Relaxed surfaces of Sc4Zn3Ga (Im-3m)

Miller indices refer to the conventional cell with roughly a = 6.7 Å. A slab's termination, or an adsorbate's site, needn't be the most stable one. Unless it was free, the lattice is the bulk crystal's, which may come from another functional.

A (110) slab (3 Ga, 12 Sc and 9 Zn atoms), relaxed in r2SCAN with the first 8 atoms held:
24
Lattice="5.7699 0 0 -1.9233 5.44 0 0 0 26.6778" pbc="T T F"
Ga 0 0 12.161
Sc 2.885 0 12.161
Sc -0.962 2.72 12.161
Zn 1.923 2.72 12.161
Sc 0.962 1.36 14.517
Zn 3.847 1.36 14.517
Zn 0 4.08 14.517
Sc 2.885 4.08 14.517
Sc 2.885 0 7.424
Sc -0.962 2.72 7.424
Zn 0 0 7.534
Ga 1.923 2.72 7.457
Sc 0.959 1.356 9.844
Zn 3.845 1.361 9.786
Zn 0.002 4.079 9.786
Sc 2.888 4.084 9.844
Sc 2.885 0 16.844
Sc -0.962 2.72 16.844
Zn 0 0 16.879
Ga 1.923 2.72 16.87
Sc 0.965 1.365 19.225
Zn 3.856 1.354 19.159
Zn -0.009 4.086 19.159
Sc 2.882 4.075 19.225

A (100) slab (4 Ga, 16 Sc and 12 Zn atoms), relaxed in r2SCAN with the first 16 atoms held:
32
Lattice="6.6626 0 0 0 6.6626 0 0 0 26.5595" pbc="T T F"
Sc 1.666 1.666 10.781
Sc 4.997 1.666 10.781
Sc 1.666 4.997 10.781
Sc 4.997 4.997 10.781
Ga 0 0 12.447
Zn 3.331 0 12.447
Zn 0 3.331 12.447
Zn 3.331 3.331 12.447
Sc 1.666 1.666 14.113
Sc 4.997 1.666 14.113
Sc 1.666 4.997 14.113
Sc 4.997 4.997 14.113
Zn 0 0 15.778
Zn 3.331 0 15.778
Zn 0 3.331 15.778
Ga 3.331 3.331 15.778
Sc 1.666 1.666 7.526
Sc 4.996 1.666 7.526
Sc 1.666 4.996 7.526
Sc 4.996 4.996 7.526
Zn 0 0 9.046
Zn 3.331 0 9.076
Zn 0 3.331 9.076
Ga 3.331 3.331 9.095
Sc 1.667 1.667 17.497
Sc 4.996 1.667 17.497
Sc 1.667 4.996 17.497
Sc 4.996 4.996 17.497
Ga 0 0 19.026
Zn 3.331 0 19.08
Zn 0 3.331 19.08
Zn 3.331 3.331 19.093

A (211) slab (4 Ga, 16 Sc and 12 Zn atoms), relaxed in r2SCAN with the first 16 atoms held:
32
Lattice="5.7699 0 0 0 9.4223 0 0 0 24.4199" pbc="T T F"
Sc 0.962 0 10.17
Ga 3.847 0 10.17
Sc 0.962 4.711 10.17
Zn 3.847 4.711 10.17
Zn 1.923 2.356 11.53
Sc 4.808 2.356 11.53
Zn 1.923 7.067 11.53
Sc 4.808 7.067 11.53
Zn 0 0 12.89
Sc 2.885 0 12.89
Ga 0 4.711 12.89
Sc 2.885 4.711 12.89
Sc 0.962 2.356 14.25
Zn 3.847 2.356 14.25
Sc 0.962 7.067 14.25
Zn 3.847 7.067 14.25
Sc 4.903 4.711 7.495
Zn 1.934 0 7.635
Sc 4.86 0 7.551
Ga 1.993 4.711 7.591
Zn 0.165 2.352 8.631
Zn 0.165 7.07 8.631
Sc 2.986 2.36 8.757
Sc 2.986 7.063 8.757
Sc 4.71 0 15.648
Sc 4.744 4.711 15.658
Ga 1.787 0 15.796
Zn 1.802 4.711 15.802
Zn 5.743 2.356 16.797
Zn 5.743 7.066 16.797
Sc 2.82 2.363 16.9
Sc 2.82 7.059 16.9

A (321) slab (6 Ga, 24 Sc and 18 Zn atoms), relaxed in r2SCAN with the first 16 atoms held:
48
Lattice="5.7699 0 0 -1.9233 14.3928 0 0 0 24.6935" pbc="T T F"
Sc 0.962 3.598 11.011
Zn 3.847 3.598 11.011
Zn 0 10.795 11.011
Sc 2.885 10.795 11.011
Zn 1.923 1.028 11.902
Sc 4.808 1.028 11.902
Sc 0.962 8.224 11.902
Ga 3.847 8.224 11.902
Zn 1.923 5.654 12.792
Sc 4.808 5.654 12.792
Sc 0.962 12.851 12.792
Zn 3.847 12.851 12.792
Ga 0 3.084 13.682
Sc 2.885 3.084 13.682
Sc -0.962 10.281 13.682
Zn 1.923 10.281 13.682
Sc 1.021 6.678 7.533
Sc 2.904 13.895 7.54
Zn -0.003 13.706 7.627
Zn 3.877 6.518 7.665
Sc 4.938 4.025 8.292
Ga 2.058 4.21 8.309
Sc 1.057 11.249 8.328
Zn 3.947 11.419 8.409
Sc 2.809 1.57 9.125
Zn -0.047 1.49 9.211
Sc -0.997 8.737 9.174
Zn 1.91 8.706 9.162
Zn -0.018 6.17 10.12
Ga 1.912 13.387 10.124
Sc 2.894 6.188 10.207
Sc -0.949 13.377 10.188
Sc 0.947 0.497 14.498
Sc 2.898 7.691 14.488
Zn 3.843 0.511 14.585
Zn 0.059 7.694 14.625
Sc 1.025 5.113 15.547
Zn 3.902 5.139 15.47
Sc 2.914 12.318 15.52
Ga 0.001 12.375 15.516
Zn 1.846 2.429 16.289
Zn 3.683 9.642 16.297
Sc 4.731 2.608 16.366
Sc 0.811 9.857 16.383
Zn -0.016 0.142 17.052
Ga 1.838 7.369 17.066
Sc 4.715 7.157 17.179
Sc 0.918 14.362 17.172
